Relaxed structures from a DFT study of interstitial H in amorphous InGaZnO4 (cooled at 3 K/ps)

They can include metastable forms and reference structures, such as a clean host or a free molecule. Learned potentials proposed many of the starting structures, and made any amorphous part.

A periodic cell (Ga24HIn24O96Zn24, charge -1), relaxed in HSE06:
169
Lattice="12.899 0 0 0 12.899 0 0 0 12.899" pbc="T T T"
O 11.267 3.402 0.08
O 5.483 6.613 0.194
O 1.845 2.842 0.296
O 5.193 3.819 0.269
O 7.968 4.707 0.251
O 2.316 7.751 0.527
O 8.105 8.164 0.453
O 11.023 8.612 0.498
O 0.317 5.184 0.724
O 8.675 10.957 0.734
Zn 2.11 0.909 0.786
Ga 9.665 7.375 0.869
O 6.894 1.604 0.959
Ga 6.328 5.124 0.985
Zn 3.559 3.446 1.234
In 4.449 8.358 1.198
Zn 1.503 9.563 1.193
H 2.597 12.335 1.189
In 8.515 0.198 1.278
In 0.014 3.257 1.441
In 9.84 4.362 1.411
Zn 10.389 10.201 1.392
O 3.324 10.096 1.479
O 5.215 12.175 1.459
Ga 11.652 0.196 1.706
Ga 5.389 1.081 1.789
In 1.777 6.179 1.788
Zn 7.613 9.524 1.87
O 0.34 1.19 2.047
O 10.211 1.227 2.172
O 3.717 1.734 2.192
Ga 3.628 11.623 2.405
O 2.938 4.668 2.489
O 9.626 6.409 2.459
O 11.321 11.47 2.49
O 5.92 8.943 2.616
O 11.472 3.964 2.811
O 6.144 5.404 2.774
O 3.389 7.329 2.88
O 8.667 3.69 2.97
O 9.305 9.427 2.978
O 0.994 9.487 3.031
O 8.136 12.224 3.151
O 0.747 6.71 3.503
O 2.335 12.272 3.634
Ga 1.122 0.752 3.737
O 5.77 1.403 3.651
Zn 10.158 2.409 3.744
Zn 12.021 5.567 3.713
In 7.976 5.535 3.754
In 4.202 5.623 3.849
Zn 7.246 2.622 3.929
Ga 1.989 8.188 3.945
Zn 10.011 7.967 3.981
O 4.779 11.329 3.981
In 9.785 11.271 4.017
Zn 6.421 12.409 4.016
Ga 3.85 2.01 4.186
O 1.923 2.297 4.182
Ga 5.099 9.465 4.17
In 0.22 10.601 4.543
O 12.651 12.705 4.539
O 3.435 9.039 4.831
O 4.224 3.683 4.858
O 8.683 1.938 5.048
O 11.279 6.89 5.018
O 8.451 7.055 5.044
O 11.157 9.957 4.999
O 7.268 4.169 5.231
O 11.365 2.175 5.322
Zn 1.85 3.805 5.424
O 12.867 4.589 5.408
Zn 3.303 11.966 5.38
O 6.321 9.259 5.517
O 5.191 6.291 5.577
O 2.376 5.74 5.652
O 1.019 8.525 5.669
O 3.713 0.942 5.763
O 7.048 12.351 5.837
O 9.985 12.456 5.823
Ga 11.605 0.463 5.901
In 0.378 6.598 5.962
Zn 6.726 7.441 6.016
Zn 5.607 4.286 6.051
O 1.488 11.17 6.141
Ga 8.439 0.543 6.191
Ga 11.621 3.658 6.319
Zn 9.836 6.519 6.345
Zn 8.433 3.411 6.572
O 10.06 4.613 6.621
In 2.623 9.402 6.765
Zn 11.053 9.427 6.788
In 6.23 10.807 6.86
O 4.132 10.948 6.901
O 1.861 2.939 7.246
In 3.704 6.033 7.174
Ga 3.077 1.569 7.374
O 12.456 0.489 7.501
O 7.892 1.624 7.609
O 10.261 7.924 7.749
O 7.368 7.008 7.809
O 5.274 4.728 7.873
O 3.526 7.91 7.891
O 0.064 6.253 8.005
O 11.87 10.577 8.011
In 0.765 11.795 8.027
O 11.887 3.429 8.152
O 7.754 10.237 8.156
O 4.552 2.099 8.375
Zn 6.192 1.07 8.505
O 8.3 4.136 8.515
O 2.656 0.136 8.578
In 0.921 4.372 8.59
Zn 10.29 4.604 8.719
O 2.203 10.378 8.749
O 5.742 12.105 8.67
In 8.501 8.373 8.786
Ga 3.949 11.342 8.772
Zn 11.666 1.576 8.859
O 2.895 5.032 8.867
Ga 4.221 3.727 9.227
In 6.739 5.53 9.151
Zn 11.722 7.231 9.176
O 5.08 9.769 9.287
Ga 8.487 2.528 9.417
O 9.846 1.285 9.579
Ga 4.167 8.219 9.58
Ga 6.702 10.621 9.672
Ga 11.31 10.648 9.743
O 10.774 5.776 10.119
O 7.104 1.617 10.224
O 0.047 11.559 10.21
O 5.287 6.951 10.272
O 11.46 8.884 10.315
O 3.051 2.823 10.496
O 5.618 4.117 10.478
O 7.772 9.158 10.546
O 9.811 11.285 10.488
In 3.23 0.772 10.615
O 12.353 1.595 10.64
O 0.504 4.24 10.636
Zn 8.59 12.885 10.614
O 7.91 6.399 10.676
O 2.718 8.42 10.712
O 3.665 11.52 10.752
O 9.318 3.528 10.899
In 1.88 10.394 10.854
O 7.022 11.642 11.174
Ga 12.882 0.065 11.449
Ga 8.957 5.204 11.52
O 0.176 7.09 11.512
Ga 1.968 3.795 11.595
Zn 4.701 5.468 11.599
In 10.563 1.901 11.697
Ga 2.001 7.094 11.737
In 12.034 5.242 11.809
In 6.686 7.856 11.793
Zn 8.639 10.437 11.809
O 1.722 0.154 11.89
In 6.213 2.366 11.942
O 2.798 5.44 11.911
O 4.779 0.82 12.014
Ga 12.196 8.645 11.982
O 8.944 0.852 12.302
In 5.212 11.552 12.317
O 0.599 9.889 12.414
O 5.443 9.442 12.526
O 10.229 5.92 12.74
O 11.67 0.076 12.794

A periodic cell (Ga24HIn24O96Zn24, charge +1), relaxed in r2SCAN:
169
Lattice="12.899 0 0 0 12.899 0 0 0 12.899" pbc="T T T"
O 11.266 3.407 0.041
O 5.207 3.759 0.244
O 7.878 4.552 0.191
O 5.453 6.585 0.219
O 1.76 2.915 0.274
O 2.311 7.764 0.546
O 8.06 8.133 0.515
O 10.999 8.597 0.541
Zn 2.027 0.994 0.847
O 0.251 5.252 0.814
O 8.635 10.97 0.759
Ga 9.639 7.36 0.903
Ga 6.288 5.087 0.986
Ga 5.187 1.021 1.144
O 6.886 1.655 1.147
Zn 3.567 3.392 1.189
In 4.395 8.352 1.205
Zn 1.457 9.541 1.202
In 8.462 0.2 1.335
In 9.803 4.326 1.37
O 3.231 10.187 1.419
Zn 10.356 10.19 1.414
In 12.888 3.271 1.468
O 5.238 12.083 1.475
Ga 11.594 0.199 1.703
In 1.837 6.141 1.781
O 3.578 1.521 1.876
Zn 7.569 9.53 1.891
O 0.328 1.141 2.033
O 10.184 1.287 2.123
O 2.949 4.572 2.508
O 9.648 6.358 2.466
Ga 3.799 11.504 2.517
O 11.214 11.502 2.502
O 5.848 8.989 2.618
O 11.458 3.967 2.836
O 6.207 5.354 2.777
O 8.653 3.65 2.95
O 3.45 7.221 2.915
O 0.54 9.413 2.89
H 0.31 8.459 3.045
O 9.256 9.416 2.987
O 8.066 12.24 3.199
O 0.706 6.846 3.412
O 2.338 12.189 3.441
Ga 1.134 0.664 3.715
O 5.582 1.497 3.705
Zn 10.129 2.403 3.735
Zn 12.024 5.6 3.676
Zn 7.176 2.582 3.82
In 4.354 5.494 3.776
In 8.045 5.499 3.775
Zn 6.338 12.573 4.002
O 1.991 2.207 4.107
Zn 9.995 8.022 4.052
O 4.795 11.29 4.102
In 9.711 11.259 4.05
Ga 5.121 9.405 4.247
Ga 3.885 1.962 4.327
Ga 2.237 7.653 4.357
O 12.689 12.606 4.545
In 0.182 10.461 4.661
O 3.422 9.003 4.868
O 8.644 1.928 5
O 4.021 3.713 5.027
O 11.249 6.858 5.021
O 8.45 7.061 5.043
O 11.063 9.877 5.052
O 11.427 2.136 5.233
O 7.213 4.128 5.197
Zn 1.883 3.748 5.373
O 0.081 4.614 5.415
Zn 3.273 11.923 5.398
O 2.32 6.126 5.576
O 5.185 6.267 5.554
O 6.348 9.214 5.567
O 0.968 8.544 5.684
O 3.632 0.868 5.845
O 7.023 12.372 5.82
O 9.995 12.454 5.837
Ga 11.633 0.434 5.879
Zn 6.727 7.391 6.032
Zn 5.597 4.23 6.084
In 0.186 6.651 6.109
O 1.513 11.169 6.146
Ga 8.434 0.541 6.169
Ga 11.682 3.62 6.227
Zn 9.76 6.515 6.392
Zn 8.441 3.398 6.503
O 10.102 4.586 6.491
In 2.619 9.404 6.834
Zn 10.94 9.471 6.882
In 6.255 10.813 6.868
O 4.139 10.935 6.938
O 1.847 2.935 7.206
In 3.708 6.037 7.153
O 12.497 0.509 7.479
Ga 3.051 1.555 7.455
O 7.917 1.62 7.607
O 7.47 6.929 7.76
O 10.275 7.88 7.799
O 5.281 4.743 7.868
O 3.549 7.903 7.923
O 11.909 3.405 8.084
O 12.873 6.227 8.115
O 11.846 10.605 8.055
In 0.777 11.817 8.068
O 7.78 10.184 8.169
O 4.582 2.123 8.341
Zn 6.19 1.072 8.54
O 8.395 4.139 8.468
In 0.926 4.332 8.584
Zn 10.362 4.61 8.555
O 2.654 0.152 8.686
O 5.771 12.105 8.686
O 2.902 5.001 8.836
O 2.194 10.377 8.77
Ga 3.964 11.36 8.802
Zn 11.75 1.573 8.876
In 8.497 8.3 8.876
In 6.769 5.512 9.139
Ga 4.28 3.72 9.25
Ga 8.512 2.495 9.325
Zn 11.668 7.24 9.272
O 5.085 9.784 9.348
O 9.936 1.345 9.622
Ga 4.2 8.212 9.613
Ga 6.736 10.616 9.677
Ga 11.28 10.695 9.791
O 10.712 5.635 10.139
O 7.142 1.6 10.22
O 5.322 6.938 10.286
O 0.063 11.569 10.253
O 11.35 8.899 10.359
O 3.071 2.796 10.51
O 5.699 4.156 10.456
O 0.495 4.268 10.627
O 7.994 6.486 10.597
O 7.78 9.18 10.607
O 9.811 11.393 10.56
Zn 8.509 0.033 10.658
O 12.468 1.584 10.662
O 2.731 8.416 10.731
In 3.277 0.762 10.791
O 3.653 11.533 10.772
In 1.873 10.369 10.878
O 9.021 3.454 11.028
O 7.026 11.636 11.197
Ga 9.123 5.266 11.304
Ga 0.025 0.047 11.52
O 0.149 7.11 11.481
Ga 1.97 3.807 11.564
Zn 4.719 5.403 11.614
In 10.588 1.864 11.682
Ga 1.99 7.098 11.739
In 6.692 7.817 11.816
Zn 8.647 10.458 11.836
In 12.067 5.245 11.873
O 2.796 5.448 11.931
Ga 12.149 8.655 12.008
O 1.755 0.029 12.137
In 7.045 2.65 12.101
O 4.856 0.714 12.186
O 8.8 1.028 12.343
In 5.217 11.424 12.306
O 0.557 9.889 12.426
O 5.399 9.363 12.53
O 10.185 5.913 12.729
O 11.597 0.102 12.772

A periodic cell (Ga24HIn24O96Zn24, charge +1), relaxed in HSE06:
169
Lattice="12.899 0 0 0 12.899 0 0 0 12.899" pbc="T T T"
O 11.26 3.419 0.042
O 5.229 3.753 0.234
O 7.895 4.525 0.227
O 5.479 6.579 0.228
O 1.748 2.938 0.273
O 8.072 8.165 0.478
O 10.991 8.604 0.529
O 2.337 7.743 0.551
O 8.643 10.982 0.75
Zn 2.011 1.021 0.839
O 0.263 5.258 0.82
Ga 9.632 7.368 0.88
Ga 5.172 0.986 1.048
Ga 6.296 5.072 0.989
O 6.871 1.604 1.106
Zn 3.582 3.386 1.186
In 4.41 8.344 1.218
Zn 1.469 9.526 1.211
In 8.469 0.193 1.336
In 9.809 4.343 1.384
Zn 10.356 10.198 1.417
O 5.211 12.061 1.422
In 12.878 3.283 1.45
O 3.238 10.145 1.476
Ga 11.595 0.214 1.707
O 3.6 1.513 1.811
In 1.85 6.138 1.788
Zn 7.579 9.535 1.887
O 0.325 1.164 2.042
O 10.178 1.282 2.133
O 2.98 4.587 2.491
O 9.612 6.38 2.45
Ga 3.812 11.502 2.511
O 11.209 11.52 2.5
O 5.858 8.983 2.623
O 11.467 3.987 2.819
O 6.212 5.337 2.781
O 3.466 7.213 2.928
O 0.514 9.42 2.891
O 8.667 3.662 2.965
O 9.262 9.43 2.993
H 0.324 8.465 3.059
O 8.076 12.245 3.197
O 0.733 6.854 3.408
O 2.365 12.21 3.43
Ga 1.154 0.669 3.706
Zn 10.124 2.401 3.742
Zn 12.063 5.598 3.685
O 5.588 1.513 3.755
In 4.365 5.49 3.772
In 8.037 5.496 3.776
Zn 7.179 2.6 3.863
Zn 9.975 7.996 4.021
In 9.72 11.27 4.044
Zn 6.35 12.588 4.011
O 2.026 2.199 4.107
O 4.809 11.293 4.091
Ga 5.124 9.411 4.243
Ga 3.906 1.968 4.384
Ga 2.256 7.646 4.366
O 12.715 12.614 4.546
In 0.177 10.457 4.663
O 3.426 9.008 4.866
O 8.648 1.941 5.031
O 4.02 3.728 5.043
O 11.268 6.869 5.011
O 8.451 7.045 5.042
O 11.069 9.911 5.061
O 11.43 2.147 5.24
O 7.222 4.146 5.219
Zn 1.88 3.725 5.389
O 0.085 4.619 5.419
Zn 3.271 11.921 5.39
O 5.173 6.271 5.547
O 2.315 6.14 5.596
O 6.334 9.22 5.576
O 0.977 8.54 5.683
O 7.041 12.366 5.826
O 10.001 12.474 5.819
Ga 11.645 0.44 5.865
O 3.618 0.862 5.872
Zn 6.723 7.394 6.029
Zn 5.597 4.257 6.089
In 0.199 6.657 6.11
O 1.506 11.157 6.139
Ga 8.439 0.544 6.184
Ga 11.687 3.628 6.234
Zn 9.789 6.522 6.371
Zn 8.447 3.405 6.522
O 10.115 4.596 6.511
In 2.622 9.402 6.824
Zn 10.921 9.496 6.885
In 6.239 10.827 6.859
O 4.133 10.932 6.938
O 1.83 2.923 7.221
In 3.706 6.047 7.155
O 12.487 0.489 7.476
Ga 3.042 1.554 7.476
O 7.915 1.608 7.627
O 7.426 6.935 7.777
O 10.245 7.898 7.797
O 5.268 4.766 7.87
O 3.542 7.906 7.921
O 11.916 3.402 8.084
O 12.853 6.222 8.1
O 11.839 10.607 8.07
In 0.763 11.8 8.053
O 7.753 10.193 8.156
O 4.577 2.134 8.337
O 8.397 4.132 8.485
Zn 6.179 1.075 8.575
In 0.917 4.339 8.589
Zn 10.368 4.597 8.568
O 2.648 0.145 8.693
O 2.174 10.374 8.749
O 5.75 12.103 8.687
O 2.886 4.993 8.81
In 8.458 8.315 8.838
Ga 3.948 11.355 8.801
Zn 11.748 1.566 8.871
In 6.756 5.51 9.15
Ga 4.265 3.726 9.244
Ga 8.507 2.488 9.335
Zn 11.65 7.245 9.262
O 5.066 9.787 9.354
O 9.936 1.354 9.635
Ga 4.191 8.211 9.612
Ga 6.719 10.614 9.665
Ga 11.284 10.689 9.806
O 10.719 5.636 10.146
O 7.149 1.608 10.249
O 5.315 6.952 10.294
O 0.062 11.563 10.261
O 5.674 4.171 10.434
O 11.384 8.899 10.364
O 3.053 2.784 10.5
O 0.491 4.275 10.628
O 7.972 6.455 10.618
O 7.762 9.161 10.578
O 9.809 11.374 10.565
Zn 8.52 0.026 10.681
O 12.457 1.576 10.66
O 2.71 8.401 10.712
In 3.246 0.749 10.777
In 1.853 10.34 10.848
O 3.61 11.508 10.766
O 9.026 3.458 11.04
O 7.018 11.616 11.187
Ga 9.14 5.268 11.295
Ga 0.024 0.047 11.517
O 0.157 7.102 11.51
Ga 1.969 3.805 11.555
Zn 4.727 5.401 11.624
In 10.6 1.873 11.683
Ga 1.997 7.092 11.746
In 6.685 7.814 11.808
Zn 8.629 10.434 11.827
In 12.076 5.251 11.884
O 2.799 5.442 11.907
Ga 12.161 8.649 12.016
O 1.745 0.056 12.13
O 4.838 0.66 12.119
In 7.112 2.651 12.126
In 5.195 11.393 12.265
O 8.831 1.034 12.355
O 0.58 9.869 12.424
O 5.384 9.346 12.527
O 10.186 5.912 12.73
O 11.613 0.121 12.781

A periodic cell (Ga24HIn24O96Zn24, charge +1), relaxed in r2SCAN:
169
Lattice="12.899 0 0 0 12.899 0 0 0 12.899" pbc="T T T"
O 11.236 3.42 0.024
O 5.2 3.818 0.209
O 7.847 4.632 0.227
O 5.435 6.622 0.188
O 1.795 2.881 0.293
O 2.267 7.802 0.511
O 8.049 8.197 0.494
O 10.993 8.597 0.542
O 0.236 5.272 0.802
O 8.681 11.001 0.758
Ga 9.603 7.377 0.855
Ga 6.237 5.14 1.02
Zn 2.084 0.897 1.059
O 6.913 1.711 1.104
Zn 3.555 3.495 1.165
In 4.387 8.379 1.157
Zn 1.477 9.632 1.187
O 3.309 10.301 1.163
In 8.436 0.215 1.338
Ga 5.228 1.072 1.254
In 12.88 3.29 1.435
In 9.755 4.349 1.358
Zn 10.374 10.203 1.421
O 5.316 12.13 1.583
Ga 11.586 0.178 1.727
In 1.803 6.202 1.773
Zn 7.543 9.615 1.868
O 3.682 1.725 2.019
O 0.207 1.255 2.051
O 10.15 1.209 2.182
O 9.504 6.382 2.432
Ga 3.75 11.524 2.434
O 2.943 4.674 2.483
O 5.813 9.087 2.595
O 11.331 11.442 2.551
O 11.403 3.999 2.796
O 6.073 5.433 2.802
O 2.21 12.487 2.775
O 8.616 3.623 2.936
O 3.397 7.373 2.855
O 9.227 9.445 2.979
O 1.156 9.568 3.063
O 8.062 12.176 3.187
O 0.77 6.749 3.513
Zn 12.109 5.558 3.643
Ga 1.099 0.79 3.685
O 5.651 1.411 3.677
Zn 10.132 2.421 3.723
In 7.907 5.423 3.767
Zn 7.188 2.518 3.862
In 4.177 5.633 3.879
Zn 9.68 7.865 3.884
Ga 2.005 8.173 3.981
Zn 6.309 12.481 3.959
Ga 3.885 1.983 4.109
O 1.951 2.317 4.063
In 9.728 11.244 4.06
O 4.605 11.293 4.091
Ga 5.077 9.411 4.241
In 0.172 10.6 4.529
O 12.731 12.705 4.565
H 11.799 7.875 4.667
O 11.293 7.062 4.848
O 4.127 3.663 4.89
O 3.455 8.898 4.939
O 8.673 1.915 5.021
O 8.389 6.975 5.039
O 11.155 9.918 5.04
O 7.216 4.075 5.23
O 11.394 2.171 5.256
O 12.896 4.627 5.34
Zn 1.943 3.77 5.389
O 6.359 9.244 5.526
Zn 3.35 11.933 5.53
O 5.213 6.259 5.599
O 3.554 0.905 5.711
O 2.424 5.735 5.681
O 0.946 8.508 5.699
O 7.009 12.343 5.795
O 10.003 12.449 5.833
Ga 11.62 0.474 5.897
Zn 6.687 7.425 6.037
Zn 5.561 4.164 6.056
In 0.488 6.534 6.072
O 1.56 11.174 6.069
Ga 8.421 0.516 6.163
Ga 11.655 3.662 6.236
Zn 8.472 3.378 6.509
O 10.099 4.678 6.485
Zn 9.455 6.52 6.604
In 2.6 9.365 6.826
Zn 11.055 9.443 6.855
In 6.279 10.797 6.895
O 4.166 10.884 6.972
O 1.844 2.918 7.206
In 3.769 6.002 7.222
Ga 3.067 1.549 7.39
O 12.491 0.509 7.491
O 7.929 1.588 7.617
O 7.634 6.919 7.711
O 10.314 7.898 7.799
O 5.353 4.709 7.867
O 3.536 7.879 7.938
In 0.804 11.823 8.032
O 11.922 3.413 8.079
O 0.052 6.206 8.082
O 11.891 10.603 8.06
O 7.77 10.17 8.204
O 4.609 2.127 8.252
Zn 6.193 1.062 8.541
O 8.429 4.124 8.461
O 2.678 0.14 8.631
In 0.978 4.311 8.598
Zn 10.393 4.599 8.558
O 5.776 12.098 8.695
O 2.185 10.365 8.75
Ga 3.959 11.365 8.819
Zn 11.784 1.581 8.903
O 2.964 4.957 8.902
In 8.572 8.338 8.931
In 6.815 5.513 9.118
Zn 11.743 7.235 9.237
Ga 8.51 2.486 9.336
Ga 4.332 3.672 9.254
O 5.077 9.783 9.37
O 9.961 1.387 9.64
Ga 4.203 8.207 9.617
Ga 6.717 10.622 9.718
Ga 11.301 10.713 9.791
O 10.736 5.638 10.127
O 7.133 1.595 10.23
O 5.356 6.928 10.241
O 11.346 8.901 10.344
O 0.082 11.582 10.269
O 3.114 2.761 10.521
O 5.752 4.144 10.452
O 9.802 11.401 10.528
O 0.521 4.236 10.635
O 8.032 6.522 10.556
O 7.792 9.199 10.627
Zn 8.475 0.035 10.685
O 12.485 1.558 10.699
O 2.732 8.406 10.724
O 3.623 11.543 10.77
In 3.222 0.743 10.878
In 1.86 10.35 10.87
O 8.962 3.482 11.05
O 6.99 11.645 11.24
Ga 9.143 5.29 11.28
O 0.14 7.106 11.434
Ga 0.041 0.028 11.583
Ga 1.998 3.771 11.579
Zn 4.727 5.394 11.593
In 10.597 1.84 11.697
Ga 1.982 7.084 11.725
In 6.697 7.822 11.802
Zn 8.654 10.486 11.84
In 12.076 5.234 11.856
O 2.801 5.439 11.923
Ga 12.14 8.646 12
In 7.036 2.733 12.088
O 1.746 0.045 12.248
O 4.745 0.676 12.328
O 8.815 1.026 12.345
O 0.532 9.893 12.429
In 5.16 11.429 12.389
O 5.427 9.374 12.5
O 10.186 5.932 12.714
O 11.573 0.051 12.798

A periodic cell (Ga24HIn24O96Zn24, charge +1), relaxed in HSE06:
169
Lattice="12.899 0 0 0 12.899 0 0 0 12.899" pbc="T T T"
O 11.229 3.428 0.019
O 5.22 3.816 0.206
O 5.456 6.622 0.194
O 1.793 2.897 0.299
O 7.857 4.615 0.252
O 2.29 7.779 0.518
O 8.059 8.219 0.463
O 10.987 8.604 0.533
O 8.686 11.011 0.749
O 0.253 5.265 0.799
Ga 9.599 7.383 0.838
Ga 6.245 5.136 1.023
Zn 2.085 0.917 1.054
O 6.905 1.674 1.068
Ga 5.215 1.053 1.173
Zn 3.568 3.488 1.167
In 4.398 8.376 1.173
Zn 1.485 9.616 1.198
O 3.309 10.264 1.22
In 8.443 0.212 1.335
In 12.868 3.294 1.414
In 9.759 4.364 1.365
Zn 10.37 10.209 1.427
O 5.294 12.123 1.532
Ga 11.587 0.192 1.73
In 1.811 6.197 1.78
Zn 7.554 9.616 1.868
O 3.713 1.715 1.996
O 0.202 1.276 2.056
O 10.145 1.206 2.188
O 9.481 6.395 2.413
Ga 3.758 11.536 2.428
O 2.982 4.697 2.465
O 5.82 9.086 2.6
O 11.321 11.462 2.552
O 11.409 4.011 2.775
O 6.086 5.435 2.803
O 2.217 12.497 2.76
O 8.627 3.639 2.945
O 3.402 7.376 2.871
O 9.232 9.458 2.989
O 1.105 9.549 3.073
O 8.069 12.184 3.181
O 0.791 6.737 3.511
Ga 1.115 0.799 3.671
O 5.662 1.429 3.724
Zn 10.126 2.422 3.726
Zn 12.126 5.551 3.652
In 7.911 5.431 3.761
Zn 7.191 2.543 3.892
In 4.19 5.637 3.871
Zn 9.689 7.865 3.876
Ga 1.998 8.178 3.981
Zn 6.324 12.506 3.975
Ga 3.905 1.986 4.129
O 1.981 2.312 4.06
O 4.618 11.315 4.08
In 9.732 11.259 4.053
Ga 5.072 9.431 4.233
In 0.167 10.616 4.528
H 11.849 7.856 4.619
O 12.756 12.72 4.566
O 11.307 7.076 4.809
O 4.134 3.675 4.889
O 3.439 8.947 4.917
O 8.672 1.93 5.046
O 8.39 6.976 5.031
O 11.161 9.957 5.051
O 7.231 4.106 5.243
O 11.39 2.183 5.266
Zn 1.955 3.757 5.405
O 12.891 4.633 5.351
O 6.331 9.252 5.535
Zn 3.348 11.928 5.53
O 5.193 6.269 5.596
O 3.544 0.902 5.724
O 2.421 5.717 5.711
O 0.964 8.477 5.711
O 7.036 12.33 5.804
O 10.009 12.471 5.813
Ga 11.63 0.483 5.886
Zn 5.565 4.195 6.05
Zn 6.679 7.43 6.024
In 0.507 6.52 6.09
O 1.551 11.159 6.068
Ga 8.428 0.522 6.175
Ga 11.654 3.669 6.247
Zn 8.471 3.384 6.526
O 10.105 4.685 6.514
Zn 9.427 6.515 6.612
In 2.606 9.36 6.817
Zn 11.043 9.456 6.858
In 6.265 10.808 6.889
O 4.161 10.881 6.975
O 1.838 2.909 7.222
In 3.764 6.001 7.231
Ga 3.064 1.545 7.401
O 12.483 0.487 7.489
O 7.928 1.578 7.634
O 7.616 6.91 7.712
O 10.284 7.911 7.803
O 5.344 4.722 7.867
O 3.538 7.878 7.931
In 0.793 11.806 8.021
O 11.929 3.406 8.082
O 0.044 6.194 8.083
O 11.888 10.598 8.073
O 7.738 10.162 8.194
O 4.602 2.126 8.261
O 8.427 4.116 8.477
O 2.672 0.132 8.634
Zn 6.187 1.06 8.568
In 0.975 4.308 8.608
Zn 10.398 4.579 8.575
O 2.17 10.359 8.734
O 5.759 12.092 8.694
Ga 3.944 11.359 8.819
Zn 11.78 1.57 8.9
O 2.955 4.946 8.891
In 8.533 8.34 8.905
In 6.803 5.506 9.125
Zn 11.727 7.234 9.23
Ga 8.502 2.48 9.348
Ga 4.321 3.671 9.255
O 5.056 9.785 9.38
Ga 4.192 8.204 9.614
O 9.959 1.398 9.652
Ga 6.699 10.616 9.707
Ga 11.307 10.703 9.803
O 10.742 5.635 10.134
O 5.353 6.941 10.244
O 7.136 1.601 10.254
O 0.083 11.573 10.28
O 5.736 4.153 10.439
O 11.381 8.898 10.351
O 3.102 2.748 10.519
O 9.803 11.381 10.527
O 0.519 4.234 10.641
O 8.015 6.502 10.562
O 7.774 9.183 10.604
Zn 8.485 0.029 10.705
O 12.471 1.546 10.698
O 2.711 8.389 10.706
In 1.845 10.324 10.845
O 3.588 11.526 10.769
In 3.2 0.731 10.859
O 8.957 3.489 11.058
O 6.985 11.628 11.227
Ga 9.153 5.294 11.272
O 0.147 7.096 11.466
Ga 0.042 0.026 11.583
Ga 1.999 3.769 11.577
Zn 4.734 5.396 11.601
In 10.607 1.843 11.698
Ga 1.987 7.076 11.734
In 6.686 7.825 11.797
Zn 8.641 10.466 11.832
In 12.083 5.236 11.863
O 2.805 5.433 11.904
Ga 12.152 8.638 12.009
In 7.072 2.742 12.102
O 1.741 0.076 12.241
O 4.734 0.646 12.274
O 8.843 1.026 12.353
O 0.555 9.872 12.425
In 5.152 11.413 12.355
O 5.41 9.367 12.501
O 10.186 5.932 12.711
O 11.589 0.064 12.806
